Relaxed structures: P42/mnm TaO2(100) on P4/mbm Nb3B2(110)

6 cells of TaO2(100) on 3 of Nb3B2(110), with [001] along [1-10]; the film is strained by +2.4% and −0.3% in the plane and −1.3% along its normal. The learned potential PET-MAD placed the film on the substrate, for up to three pairs of terminations. DFT then relaxed up to 6 Å on each side of the interface, with the rest of the substrate held and the rest of the film rigid, and the same atoms of each slab alone.

The interface (36 B, 54 Nb, 60 O and 30 Ta atoms), relaxed in r2SCAN+rVV10:
180
Lattice="0 8.761 0 -9.867 0 0 0 0 38.4" pbc="T T F"
B -9.864 2.192 6.67
B -6.575 2.192 6.67
B -3.286 2.192 6.67
Nb -8.219 0.683 7.296
Nb -4.93 0.683 7.296
Nb -1.641 0.683 7.296
Nb -8.221 3.697 7.295
Nb -4.932 3.697 7.295
Nb -1.643 3.697 7.295
B -9.866 5.697 7.512
B -6.577 5.697 7.512
B -3.288 5.697 7.512
B -9.866 7.45 7.513
B -6.577 7.45 7.513
B -3.288 7.45 7.513
B -6.578 2.19 8.37
B -3.289 2.19 8.37
B 0 2.19 8.37
Nb -8.221 6.57 8.896
Nb -4.932 6.57 8.896
Nb -1.643 6.57 8.896
Nb -9.866 0.019 9.514
Nb -6.577 0.019 9.514
Nb -3.288 0.019 9.514
Nb -9.866 4.362 9.514
Nb -6.577 4.362 9.514
Nb -3.288 4.362 9.514
Nb -8.222 2.191 10.154
Nb -4.933 2.191 10.154
Nb -1.644 2.191 10.154
B -6.578 6.571 10.814
B -3.289 6.571 10.814
B 0 6.571 10.814
B -6.578 1.265 11.724
B -3.289 1.265 11.724
B 0 1.265 11.724
B -6.578 3.115 11.724
B -3.289 3.115 11.724
B 0 3.115 11.724
Nb -8.223 5.006 11.724
Nb -4.934 5.006 11.724
Nb -1.645 5.006 11.724
Nb -8.223 8.136 11.724
Nb -4.934 8.136 11.724
Nb -1.645 8.136 11.724
B -6.578 6.571 12.649
B -3.289 6.571 12.649
B 0 6.571 12.649
Nb -8.223 2.19 13.289
Nb -4.934 2.19 13.289
Nb -1.645 2.19 13.289
Nb -9.862 4.389 13.92
Nb -6.574 4.389 13.919
Nb -3.284 4.388 13.918
Nb -9.862 8.753 13.92
Nb -6.574 8.753 13.919
Nb -3.284 8.754 13.918
Nb -8.215 6.571 14.54
Nb -4.928 6.571 14.549
Nb -1.643 6.571 14.529
B -9.865 2.191 15.166
B -6.579 2.191 15.17
B -3.283 2.191 15.165
Nb -8.213 0.623 16.104
Nb -4.94 0.622 16.086
Nb -1.638 0.63 16.084
Nb -8.213 3.758 16.104
Nb -4.94 3.76 16.086
Nb -1.638 3.752 16.084
B -3.293 5.641 16.13
B -0.002 5.632 16.142
B -3.293 7.5 16.13
B -0.002 7.511 16.141
B -6.53 5.627 16.151
B -6.53 7.516 16.151
B -6.561 2.19 16.994
B -3.265 2.191 17.002
B -0.051 2.19 16.98
Nb -8.176 6.572 17.569
Nb -1.664 6.571 17.573
Nb -4.889 6.571 17.699
Nb -3.279 0.027 18.348
Nb -6.536 4.445 18.437
Nb -3.278 4.354 18.35
Nb -9.853 4.493 18.444
Nb -9.854 8.653 18.443
Nb -6.537 8.699 18.439
Nb -8.261 2.193 18.654
Nb -4.923 2.191 18.712
Nb -1.586 2.192 18.798
O -4.945 5.194 19.718
O -4.941 7.946 19.716
O -0.055 2.2 20.209
O -9.757 5.113 20.387
O -9.762 8.038 20.388
Ta -8.494 6.578 20.607
O -4.811 2.187 20.668
Ta -3.618 6.569 20.693
Ta -3.581 0.602 20.973
Ta -3.594 3.782 20.98
Ta -8.534 0.833 21.051
Ta -8.538 3.555 21.056
O -7.443 5.171 21.821
O -7.444 7.978 21.828
O -2.562 2.194 21.929
O -2.501 5.171 21.947
O -2.498 7.969 21.942
O -7.443 2.202 22.118
O -4.984 6.57 22.253
O -5.037 0.675 22.532
O -0.129 0.782 22.53
O -0.131 3.605 22.533
O -5.056 3.694 22.545
O -9.792 6.574 22.474
Ta -6.113 5.237 23.328
Ta -6.114 7.905 23.33
Ta -6.011 2.169 23.404
Ta -1.194 2.192 23.398
Ta -1.131 5.244 23.355
Ta -1.131 7.906 23.354
O -7.091 0.738 24.415
O -2.189 0.743 24.396
O -7.086 3.644 24.406
O -2.186 3.642 24.397
O -7.208 6.561 24.423
O -2.173 6.574 24.487
O -4.674 5.132 24.825
O -4.678 8.017 24.828
O -9.638 2.193 24.875
O -4.669 2.197 24.877
O -9.615 5.088 24.866
O -9.613 8.059 24.864
Ta -8.552 0.734 25.83
Ta -3.618 0.734 25.83
Ta -8.552 3.654 25.83
Ta -3.618 3.654 25.83
Ta -8.552 6.574 25.83
Ta -3.618 6.574 25.83
O -7.498 2.194 26.874
O -2.565 2.194 26.874
O -7.498 5.115 26.874
O -2.565 5.115 26.874
O -7.498 8.035 26.874
O -2.565 8.035 26.874
O -4.987 0.729 27.294
O -0.053 0.729 27.294
O -4.987 3.649 27.294
O -0.053 3.649 27.294
O -4.987 6.57 27.294
O -0.053 6.57 27.294
Ta -6.108 2.19 28.27
Ta -1.175 2.19 28.27
Ta -6.108 5.11 28.27
Ta -1.175 5.11 28.27
Ta -6.108 8.031 28.27
Ta -1.175 8.031 28.27
O -7.234 0.731 29.309
O -2.301 0.731 29.309
O -7.234 3.651 29.309
O -2.301 3.651 29.309
O -7.234 6.572 29.309
O -2.301 6.572 29.309
O -9.831 2.197 29.912
O -4.897 2.197 29.912
O -9.831 5.118 29.912
O -4.897 5.118 29.912
O -9.831 8.038 29.912
O -4.897 8.038 29.912
Ta -8.595 0.739 30.639
Ta -3.661 0.739 30.639
Ta -8.595 3.659 30.639
Ta -3.661 3.659 30.639
Ta -8.595 6.579 30.639
Ta -3.661 6.579 30.639
O -8.187 2.197 31.852
O -3.254 2.197 31.852
O -8.187 5.118 31.852
O -3.254 5.118 31.852
O -8.187 8.038 31.852
O -3.254 8.038 31.852

The strained slab of P42/mnm TaO2(100) alone (60 O and 30 Ta atoms), relaxed in r2SCAN+rVV10:
90
Lattice="0 8.761 0 -9.867 0 0 0 0 25.6" pbc="T T F"
O -8.313 2.224 6.614
O -3.378 8.031 6.614
O -4.142 2.204 7.092
O -4.079 5.09 7.065
O -9.011 5.164 7.064
O -9.077 8.05 7.093
Ta -3.365 0.612 8.003
Ta -8.298 0.881 8.001
Ta -8.281 3.56 8.017
Ta -3.347 6.694 8.015
Ta -3.615 3.652 8.162
Ta -8.548 6.602 8.162
O -2.251 2.226 8.78
O -7.184 8.027 8.778
O -7.029 2.228 8.882
O -2.267 5.074 8.854
O -7.201 5.179 8.854
O -2.096 8.025 8.883
O -9.677 3.684 9.348
O -4.743 6.57 9.348
O -4.719 0.729 9.389
O -9.652 0.763 9.389
O -4.879 3.669 9.563
O -9.812 6.584 9.563
Ta -0.94 2.224 10.393
Ta -5.874 8.03 10.393
Ta -5.893 2.012 10.513
Ta -0.986 4.967 10.467
Ta -5.919 5.287 10.467
Ta -0.958 8.241 10.513
O -7.035 0.686 11.437
O -2.101 0.806 11.438
O -2.108 3.649 11.425
O -6.895 3.662 11.373
O -7.042 6.603 11.425
O -1.961 6.592 11.373
O -9.431 2.229 11.88
O -4.504 2.228 11.889
O -9.448 5.119 11.874
O -4.514 5.135 11.874
O -9.438 8.026 11.889
O -4.497 8.025 11.88
Ta -8.386 0.747 12.898
Ta -3.453 0.747 12.898
Ta -8.386 3.667 12.898
Ta -3.453 3.667 12.898
Ta -8.386 6.587 12.898
Ta -3.453 6.587 12.898
O -7.333 2.207 13.941
O -2.4 2.207 13.941
O -7.333 5.127 13.941
O -2.4 5.127 13.941
O -7.333 8.048 13.941
O -2.4 8.048 13.941
O -9.755 0.742 14.361
O -4.822 0.742 14.361
O -9.755 3.662 14.361
O -4.822 3.662 14.361
O -9.755 6.582 14.361
O -4.822 6.582 14.361
Ta -5.943 2.203 15.338
Ta -1.009 2.203 15.338
Ta -5.943 5.123 15.338
Ta -1.009 5.123 15.338
Ta -5.943 8.043 15.338
Ta -1.009 8.043 15.338
O -7.069 0.744 16.376
O -2.136 0.744 16.376
O -7.069 3.664 16.376
O -2.136 3.664 16.376
O -7.069 6.585 16.376
O -2.136 6.585 16.376
O -9.666 2.21 16.98
O -4.732 2.21 16.98
O -9.666 5.13 16.98
O -4.732 5.13 16.98
O -9.666 8.051 16.98
O -4.732 8.051 16.98
Ta -8.43 0.752 17.707
Ta -3.496 0.752 17.707
Ta -8.43 3.672 17.707
Ta -3.496 3.672 17.707
Ta -8.43 6.592 17.707
Ta -3.496 6.592 17.707
O -8.022 2.21 18.919
O -3.089 2.21 18.919
O -8.022 5.13 18.919
O -3.089 5.13 18.919
O -8.022 8.051 18.919
O -3.089 8.051 18.919

The interface (36 B, 54 Nb, 60 O and 30 Ta atoms), relaxed in r2SCAN+rVV10:
180
Lattice="0 8.761 0 -9.867 0 0 0 0 40.32" pbc="T T F"
Nb -6.578 4.365 7.288
Nb -3.289 4.365 7.288
Nb 0 4.365 7.288
Nb -8.223 6.494 7.922
Nb -4.934 6.494 7.922
Nb -1.645 6.494 7.922
B -6.577 2.279 8.602
B -3.288 2.279 8.602
B 0.001 2.279 8.602
Nb -8.22 0.73 9.266
Nb -4.931 0.73 9.266
Nb -1.642 0.73 9.266
B -6.579 7.468 9.347
B -3.29 7.468 9.347
B -0.001 7.468 9.347
Nb -8.22 3.777 9.416
Nb -4.931 3.777 9.416
Nb -1.642 3.777 9.416
B -6.579 5.634 9.351
B -3.29 5.634 9.351
B -0.001 5.634 9.351
B -9.866 2.168 10.333
B -6.577 2.168 10.333
B -3.288 2.168 10.333
Nb -8.222 6.563 10.914
Nb -4.933 6.563 10.914
Nb -1.644 6.563 10.914
Nb -9.866 0.004 11.479
Nb -6.577 0.004 11.479
Nb -3.288 0.004 11.479
Nb -6.578 4.384 11.559
Nb -3.289 4.384 11.559
Nb 0 4.384 11.559
Nb -8.223 2.178 12.163
Nb -4.934 2.178 12.163
Nb -1.645 2.178 12.163
B -6.578 6.571 12.787
B -3.289 6.571 12.787
B 0 6.571 12.787
B -6.578 1.265 13.712
B -3.289 1.265 13.712
B 0 1.265 13.712
B -6.578 3.115 13.712
B -3.289 3.115 13.712
B 0 3.115 13.712
Nb -8.223 5.006 13.712
Nb -4.934 5.006 13.712
Nb -1.645 5.006 13.712
Nb -8.223 8.136 13.712
Nb -4.934 8.136 13.712
Nb -1.645 8.136 13.712
B -6.574 6.585 14.628
B -3.289 6.582 14.632
B -0.002 6.587 14.631
Nb -8.225 2.187 15.292
Nb -4.935 2.184 15.268
Nb -1.648 2.181 15.288
Nb -6.586 0.007 15.93
Nb -3.277 0.005 15.929
Nb -6.588 4.391 15.879
Nb -3.28 4.391 15.887
Nb 0 4.383 15.904
Nb -0.006 0.022 15.951
Nb -8.229 6.591 16.49
Nb -4.92 6.576 16.495
Nb -1.645 6.58 16.491
B -6.567 2.168 17.131
B -3.299 2.155 17.159
B -0.014 2.173 17.209
Nb -4.933 3.808 18.002
B -6.591 7.497 18.027
Nb -4.918 0.62 18.133
Nb -8.234 3.785 18.077
Nb -1.689 3.77 18.056
B -9.856 5.704 18.102
B -6.57 5.651 18.052
B -9.855 7.52 18.061
B -3.274 7.494 18.071
Nb -8.229 0.661 18.169
Nb -1.641 0.66 18.198
B -3.297 5.669 18.16
B -6.515 2.249 18.872
B -9.864 2.25 19.035
B -3.374 2.273 18.951
Nb -8.185 6.643 19.536
Nb -4.986 6.592 19.532
Nb -1.591 6.687 19.518
Nb -6.63 4.335 20.126
Nb -0.152 4.361 20.184
Nb -3.193 4.208 20.336
Ta -5.077 2.014 20.555
O -5.018 8.716 20.632
O -1.159 0.067 21.065
O -6.353 6.217 21.231
O -1.189 5.949 21.515
O -1.528 3.391 21.567
O -6.257 3.015 21.743
Ta -9.76 7.476 21.743
Ta -0.403 1.756 21.758
Ta -5.135 7.62 22.236
Ta -5.132 4.606 22.263
Ta -0.133 4.646 22.765
O -9.072 0.319 22.882
O -4.096 0.168 23.184
O -9.129 2.98 23.187
O -4.25 6.183 23.328
O -9.098 6.311 23.276
O -4.134 3.365 23.385
O -6.678 7.654 23.441
O -1.649 1.728 23.47
O -6.797 4.681 23.69
O -1.775 4.726 23.843
O -1.763 7.523 23.813
O -6.687 1.71 23.879
Ta -7.835 0.198 24.499
Ta -2.766 0.405 24.537
Ta -7.623 3.134 24.586
Ta -2.788 3.063 24.62
Ta -2.778 6.195 24.688
Ta -7.656 6.275 24.683
O -8.742 1.743 25.639
O -8.779 4.693 25.573
O -3.811 1.674 25.725
O -3.762 4.699 25.738
O -8.818 7.635 25.684
O -3.763 7.609 25.701
O -6.309 0.265 26.072
O -1.345 0.299 26.081
O -6.322 3.243 26.096
O -1.335 3.234 26.09
O -6.272 6.153 26.064
O -1.391 6.136 26.16
Ta -5.239 1.763 27.075
Ta -0.306 1.763 27.075
Ta -5.239 4.684 27.075
Ta -0.306 4.684 27.075
Ta -5.239 7.604 27.075
Ta -0.306 7.604 27.075
O -9.12 0.304 28.119
O -4.186 0.304 28.119
O -9.12 3.224 28.119
O -4.186 3.224 28.119
O -9.12 6.144 28.119
O -4.186 6.144 28.119
O -6.608 1.759 28.539
O -1.675 1.759 28.539
O -6.608 4.679 28.539
O -1.675 4.679 28.539
O -6.608 7.599 28.539
O -1.675 7.599 28.539
Ta -7.729 0.299 29.515
Ta -2.796 0.299 29.515
Ta -7.729 3.22 29.515
Ta -2.796 3.22 29.515
Ta -7.729 6.14 29.515
Ta -2.796 6.14 29.515
O -8.856 1.761 30.554
O -3.922 1.761 30.554
O -8.856 4.681 30.554
O -3.922 4.681 30.554
O -8.856 7.601 30.554
O -3.922 7.601 30.554
O -6.519 0.307 31.157
O -1.585 0.307 31.157
O -6.519 3.227 31.157
O -1.585 3.227 31.157
O -6.519 6.147 31.157
O -1.585 6.147 31.157
Ta -5.282 1.768 31.884
Ta -0.349 1.768 31.884
Ta -5.282 4.689 31.884
Ta -0.349 4.689 31.884
Ta -5.282 7.609 31.884
Ta -0.349 7.609 31.884
O -9.809 0.307 33.097
O -4.875 0.307 33.097
O -9.809 3.227 33.097
O -4.875 3.227 33.097
O -9.809 6.147 33.097
O -4.875 6.147 33.097

The interface (36 B, 54 Nb, 60 O and 30 Ta atoms), relaxed in r2SCAN+rVV10:
180
Lattice="0 8.761 0 -9.867 0 0 0 0 38.4" pbc="T T F"
Nb -8.22 2.193 6.712
Nb -4.931 2.193 6.712
Nb -1.642 2.193 6.712
Nb -6.577 0.032 7.061
Nb -3.288 0.032 7.061
Nb 0 0.032 7.061
Nb -9.866 4.358 7.064
Nb -6.577 4.358 7.064
Nb -3.288 4.358 7.064
Nb -8.223 6.572 7.875
Nb -4.934 6.572 7.875
Nb -1.645 6.572 7.875
B -6.578 2.191 8.432
B -3.289 2.191 8.432
B 0 2.191 8.432
B -6.579 5.633 9.304
B -3.29 5.633 9.304
B -0.001 5.633 9.304
B -6.579 7.509 9.305
B -3.29 7.509 9.305
B -0.001 7.509 9.305
Nb -8.221 0.63 9.354
Nb -4.932 0.63 9.354
Nb -1.643 0.63 9.354
Nb -8.221 3.753 9.357
Nb -4.932 3.753 9.357
Nb -1.643 3.753 9.357
B -6.578 2.19 10.275
B -3.289 2.19 10.275
B 0 2.19 10.275
Nb -8.223 6.572 10.899
Nb -4.934 6.572 10.899
Nb -1.645 6.572 10.899
Nb -6.578 4.384 11.521
Nb -3.289 4.384 11.521
Nb 0 4.384 11.521
Nb -6.578 8.757 11.52
Nb -3.289 8.757 11.52
Nb 0 8.757 11.52
Nb -8.223 2.19 12.138
Nb -4.934 2.19 12.138
Nb -1.645 2.19 12.138
B -6.578 6.571 12.778
B -3.289 6.571 12.778
B 0 6.571 12.778
B -6.574 1.261 13.71
B -3.299 1.255 13.714
B -0.004 1.27 13.691
B -6.575 3.117 13.712
B -3.3 3.11 13.706
B -0.005 3.116 13.699
Nb -8.222 5.005 13.707
Nb -4.935 5.002 13.712
Nb -1.652 5.003 13.701
Nb -8.22 8.13 13.704
Nb -4.933 8.133 13.716
Nb -1.652 8.132 13.697
B -6.563 6.564 14.645
B -3.307 6.565 14.636
B -0.002 6.567 14.613
Nb -8.219 2.193 15.254
Nb -4.943 2.181 15.287
Nb -1.668 2.185 15.275
Nb -0.008 0.007 15.854
Nb -6.55 4.382 15.926
Nb -3.314 4.366 15.913
Nb -0.011 4.378 15.878
Nb -3.288 8.738 15.935
Nb -6.585 8.75 15.912
Nb -8.213 6.569 16.527
Nb -1.656 6.574 16.489
Nb -4.925 6.572 16.558
B -0.004 2.192 17.022
B -3.301 2.147 17.103
B -6.583 2.191 17.151
B -0.045 5.736 17.865
B -0.009 7.439 17.861
B -3.238 5.629 17.984
Nb -1.613 0.642 18.07
Nb -8.309 0.686 18.055
Nb -8.268 3.735 18.072
Nb -1.677 3.705 18.073
B -6.567 5.638 18.076
B -6.599 7.463 18.139
Nb -4.987 0.602 18.171
Nb -4.892 3.726 18.329
B -3.179 7.431 18.26
B -0.067 2.249 18.731
B -3.271 2.056 18.791
B -6.658 2.172 18.893
O -8.582 4.372 20.078
O -8.739 0.701 20.248
Ta -2.833 5.561 20.185
O -8.331 6.964 20.2
O -5.114 0.314 20.289
Ta -7.114 5.58 20.265
O -4.394 4.261 20.353
Ta -7.07 8.514 20.37
O -4.338 6.71 20.549
Ta -3.344 8.363 20.549
Ta -8.042 2.534 20.657
Ta -3.072 2.798 20.756
O -1.937 7.035 21.467
O -1.874 4.247 21.566
O -2.177 1.088 21.686
O -6.825 4.019 21.701
O -6.535 7.005 21.684
O -6.955 1.244 21.9
O -9.488 2.527 22.146
O -4.44 2.513 22.236
O -9.509 5.546 22.435
O -9.571 8.479 22.493
O -4.347 8.413 22.572
O -4.454 5.441 22.721
Ta -0.678 6.981 22.984
Ta -0.644 3.963 23.125
Ta -0.834 1.212 23.152
Ta -5.568 3.905 23.176
Ta -5.446 6.955 23.246
Ta -5.589 1.145 23.258
O -1.807 2.799 24.2
O -6.616 5.48 24.217
O -1.727 5.523 24.172
O -1.756 8.327 24.169
O -6.665 2.673 24.277
O -6.597 8.31 24.266
O -9.184 1.129 24.702
O -9.117 4.039 24.652
O -9.109 6.951 24.718
O -4.263 1.135 24.781
O -4.23 4.007 24.778
O -4.227 6.958 24.846
Ta -8.043 2.569 25.638
Ta -3.109 2.569 25.638
Ta -8.043 5.489 25.638
Ta -3.109 5.489 25.638
Ta -8.043 8.41 25.638
Ta -3.109 8.41 25.638
O -6.989 1.109 26.682
O -2.056 1.109 26.682
O -6.989 4.03 26.682
O -2.056 4.03 26.682
O -6.989 6.95 26.682
O -2.056 6.95 26.682
O -9.412 2.564 27.102
O -4.478 2.564 27.102
O -9.412 5.485 27.102
O -4.478 5.485 27.102
O -9.412 8.405 27.102
O -4.478 8.405 27.102
Ta -5.599 1.105 28.078
Ta -0.666 1.105 28.078
Ta -5.599 4.025 28.078
Ta -0.666 4.025 28.078
Ta -5.599 6.946 28.078
Ta -0.666 6.946 28.078
O -6.726 2.566 29.117
O -1.792 2.566 29.117
O -6.726 5.487 29.117
O -1.792 5.487 29.117
O -6.726 8.407 29.117
O -1.792 8.407 29.117
O -9.322 1.112 29.721
O -4.389 1.112 29.721
O -9.322 4.033 29.721
O -4.389 4.033 29.721
O -9.322 6.953 29.721
O -4.389 6.953 29.721
Ta -8.086 2.574 30.447
Ta -3.152 2.574 30.447
Ta -8.086 5.494 30.447
Ta -3.152 5.494 30.447
Ta -8.086 8.415 30.447
Ta -3.152 8.415 30.447
O -7.679 1.112 31.66
O -2.745 1.112 31.66
O -7.679 4.032 31.66
O -2.745 4.032 31.66
O -7.679 6.953 31.66
O -2.745 6.953 31.66
